Relaxed structures: Y2Co12P7

In Y2Co12P7, one Y atom in 4 (15-fold site) was replaced by Sc, La or Ta. All runs used one cell of 42 atoms, in which the atoms and the lattice relaxed.

Y2Co12P7 (P-6), spin-polarized, relaxed in r2SCAN:
{"group": "P-6", "cell": {"a": 8.903, "c": 3.633}, "sites": [["Co", "3j", 0.179, 0.7857, 0], ["Co", "3j", 0.3931, 0.0944, 0], ["Co", "3k", 0.1213, 0.5474, 0.5], ["Co", "3k", 0.2848, 0.2348, 0.5], ["P", "1c", "1/3", "2/3", 0], ["P", "3j", 0.4433, 0.3654, 0], ["P", "3k", 0.0421, 0.2632, 0.5], ["Y", "1a", 0, 0, 0], ["Y", "1f", "2/3", "1/3", 0.5]]}

Y2Co12P7 (P-6), spin-polarized, relaxed in PBEsol:
{"group": "P-6", "cell": {"a": 8.901, "c": 3.536}, "sites": [["Co", "3j", 0.1803, 0.7861, 0], ["Co", "3j", 0.3928, 0.1008, 0], ["Co", "3k", 0.0988, 0.5354, 0.5], ["Co", "3k", 0.2808, 0.232, 0.5], ["P", "1c", "1/3", "2/3", 0], ["P", "3j", 0.4459, 0.3737, 0], ["P", "3k", 0.0418, 0.2646, 0.5], ["Y", "1a", 0, 0, 0], ["Y", "1f", "2/3", "1/3", 0.5]]}

Sc substituting for Y (15-fold site) in Y2Co12P7 (P-6), 1 in 4, spin-polarized, relaxed in r2SCAN (doubtful: the cells may differ in a second way, such as a distortion that only some of them made, so their differences needn't come from the stated change):
{"group": "P-6", "cell": {"a": 8.907, "c": 7.151}, "sites": [["Co", "3j", 0.2024, 0.769, 0], ["Co", "3j", 0.3812, 0.0997, 0], ["Co", "3k", 0.2135, 0.7589, 0.5], ["Co", "3k", 0.3826, 0.0984, 0.5], ["Co", "6l", 0.0606, 0.512, 0.2484], ["Co", "6l", 0.2713, 0.2351, 0.2563], ["P", "2h", "1/3", "2/3", 0.2405], ["P", "3j", 0.4436, 0.3736, 0], ["P", "3k", 0.4462, 0.3776, 0.5], ["P", "6l", 0.0345, 0.2543, 0.2532], ["Sc", "1b", 0, 0, 0.5], ["Y", "1a", 0, 0, 0], ["Y", "2i", "2/3", "1/3", 0.249]]}

Sc substituting for Y (15-fold site) in Y2Co12P7 (P-6), 1 in 4, spin-polarized, relaxed in PBEsol:
{"group": "P-6", "cell": {"a": 8.882, "c": 7.042}, "sites": [["Co", "3j", 0.2041, 0.4361, 0], ["Co", "3j", 0.3849, 0.2832, 0], ["Co", "3k", 0.2013, 0.4305, 0.5], ["Co", "3k", 0.3838, 0.2826, 0.5], ["Co", "6l", 0.0602, 0.5479, 0.2514], ["Co", "6l", 0.2715, 0.0399, 0.2458], ["P", "2h", "1/3", "2/3", 0.2517], ["P", "3j", 0.4456, 0.0682, 0], ["P", "3k", 0.4428, 0.0686, 0.5], ["P", "6l", 0.0396, 0.7815, 0.2465], ["Sc", "1a", 0, 0, 0], ["Y", "1b", 0, 0, 0.5], ["Y", "2i", "2/3", "1/3", 0.2508]]}

La substituting for Y (15-fold site) in Y2Co12P7 (P-6), 1 in 4, spin-polarized, relaxed in r2SCAN:
{"group": "P-6", "cell": {"a": 8.933, "c": 7.307}, "sites": [["Co", "3j", 0.2141, 0.4542, 0], ["Co", "3j", 0.3839, 0.2867, 0], ["Co", "3k", 0.2154, 0.4562, 0.5], ["Co", "3k", 0.3851, 0.2861, 0.5], ["Co", "6l", 0.0606, 0.5463, 0.2499], ["Co", "6l", 0.2758, 0.0363, 0.2542], ["La", "1a", 0, 0, 0], ["P", "2h", "1/3", "2/3", 0.2483], ["P", "3j", 0.4427, 0.0704, 0], ["P", "3k", 0.4462, 0.0707, 0.5], ["P", "6l", 0.0326, 0.773, 0.2544], ["Y", "1b", 0, 0, 0.5], ["Y", "2i", "2/3", "1/3", 0.2486]]}

La substituting for Y (15-fold site) in Y2Co12P7 (P-6), 1 in 4, spin-polarized, relaxed in PBEsol:
{"group": "P-6", "cell": {"a": 8.93, "c": 7.105}, "sites": [["Co", "3j", 0.2029, 0.7692, 0], ["Co", "3j", 0.3886, 0.1017, 0], ["Co", "3k", 0.2021, 0.7704, 0.5], ["Co", "3k", 0.3877, 0.1004, 0.5], ["Co", "6l", 0.0615, 0.5157, 0.251], ["Co", "6l", 0.2759, 0.2328, 0.2459], ["La", "1b", 0, 0, 0.5], ["P", "2h", "1/3", "2/3", 0.2508], ["P", "3j", 0.4447, 0.3756, 0], ["P", "3k", 0.4411, 0.3718, 0.5], ["P", "6l", 0.0416, 0.2654, 0.2461], ["Y", "1a", 0, 0, 0], ["Y", "2i", "2/3", "1/3", 0.251]]}

Ta substituting for Y (15-fold site) in Y2Co12P7 (P-6), 1 in 4, spin-polarized, relaxed in r2SCAN (doubtful: the cells may differ in a second way, such as a distortion that only some of them made, so their differences needn't come from the stated change):
{"group": "P-6", "cell": {"a": 8.885, "c": 7.158}, "sites": [["Co", "3j", 0.2012, 0.7699, 0], ["Co", "3j", 0.3797, 0.1, 0], ["Co", "3k", 0.2149, 0.7586, 0.5], ["Co", "3k", 0.3791, 0.0985, 0.5], ["Co", "6l", 0.0602, 0.5122, 0.2479], ["Co", "6l", 0.2674, 0.2335, 0.2618], ["P", "2h", "1/3", "2/3", 0.239], ["P", "3j", 0.4437, 0.3731, 0], ["P", "3k", 0.4491, 0.3806, 0.5], ["P", "6l", 0.0341, 0.2537, 0.2539], ["Ta", "1b", 0, 0, 0.5], ["Y", "1a", 0, 0, 0], ["Y", "2i", "2/3", "1/3", 0.2491]]}

Ta substituting for Y (15-fold site) in Y2Co12P7 (P-6), 1 in 4, spin-polarized, relaxed in PBEsol:
{"group": "P-6", "cell": {"a": 8.856, "c": 7.044}, "sites": [["Co", "3j", 0.1012, 0.7196, 0], ["Co", "3j", 0.4309, 0.201, 0], ["Co", "3k", 0.1005, 0.7197, 0.5], ["Co", "3k", 0.4491, 0.2103, 0.5], ["Co", "6l", 0.0371, 0.2675, 0.2597], ["Co", "6l", 0.5106, 0.4519, 0.2468], ["P", "2i", "2/3", "1/3", 0.2429], ["P", "3j", 0.0688, 0.4422, 0], ["P", "3k", 0.0666, 0.4479, 0.5], ["P", "6l", 0.2571, 0.2182, 0.2545], ["Ta", "1b", 0, 0, 0.5], ["Y", "1a", 0, 0, 0], ["Y", "2h", "1/3", "2/3", 0.2494]]}
